Relaxed structures: MgSn2Br6

Films of MgSn2Br6 with (10-10) faces were cut to different thicknesses. Each has the bulk's composition, and bare surfaces. Indices refer to the conventional cell of the ordered crystal (P-31m). The in-plane lattice was held at the bulk's, and all atoms relaxed.

MgSn2Br6 (P-31m), relaxed in LDA (VASP):
{"group": "P-31m", "cell": {"a": 7.02, "c": 6.208}, "sites": [["Br", "6k", 0, 0.3208, 0.2261], ["Mg", "1a", 0, 0, 0], ["Sn", "2d", "1/3", "2/3", 0.5]]}

The (10-10) surface of MgSn2Br6 (P-31m), 6.1 Å film, relaxed in LDA (VASP):
9
Lattice="7.0198 0 0 0 6.2081 0 0 0 17.053" pbc="T T F"
Sn 0 3.104 6.539
Br 2.278 1.347 6.668
Br 4.742 4.861 6.668
Mg 3.51 0 8.527
Br 5.929 1.56 8.527
Br 1.09 4.648 8.527
Br 2.278 1.347 10.385
Br 4.742 4.861 10.385
Sn 0 3.104 10.514

The (10-10) surface of MgSn2Br6 (P-31m), 12.2 Å film, relaxed in LDA (VASP):
18
Lattice="7.0198 0 0 0 6.2081 0 0 0 23.1326" pbc="T T F"
Sn 0 3.104 6.613
Br 2.357 1.471 6.664
Br 4.663 4.737 6.664
Mg 3.51 0 8.374
Br 5.891 1.485 8.509
Br 1.129 4.723 8.509
Br 2.359 1.347 10.432
Br 4.661 4.861 10.432
Sn 0 3.104 10.664
Sn 3.51 3.104 12.468
Br 5.868 1.347 12.701
Br 1.151 4.861 12.701
Br 2.381 1.485 14.624
Br 4.639 4.723 14.624
Mg 0 0 14.759
Br 5.867 1.471 16.468
Sn 3.51 3.104 16.519
Br 1.153 4.737 16.468

The (10-10) surface of MgSn2Br6 (P-31m), 18.2 Å film, relaxed in LDA (VASP):
27
Lattice="7.0198 0 0 0 6.2081 0 0 0 29.2121" pbc="T T F"
Sn 0 3.104 6.594
Br 2.359 1.475 6.671
Br 4.661 4.733 6.671
Mg 3.51 0 8.387
Br 5.898 1.471 8.483
Br 1.122 4.738 8.483
Br 2.389 1.381 10.439
Br 4.631 4.827 10.439
Sn 0 3.104 10.618
Sn 3.51 3.104 12.546
Br 5.855 1.358 12.66
Br 1.165 4.85 12.66
Mg 0 0 14.606
Br 2.238 1.457 14.606
Br 4.782 4.751 14.606
Br 5.855 1.358 16.552
Br 1.165 4.85 16.552
Sn 3.51 3.104 16.666
Sn 0 3.104 18.594
Br 2.389 1.381 18.774
Br 4.631 4.827 18.774
Br 5.898 1.471 20.729
Br 1.122 4.738 20.729
Mg 3.51 0 20.825
Br 2.359 1.475 22.541
Br 4.661 4.733 22.541
Sn 0 3.104 22.618
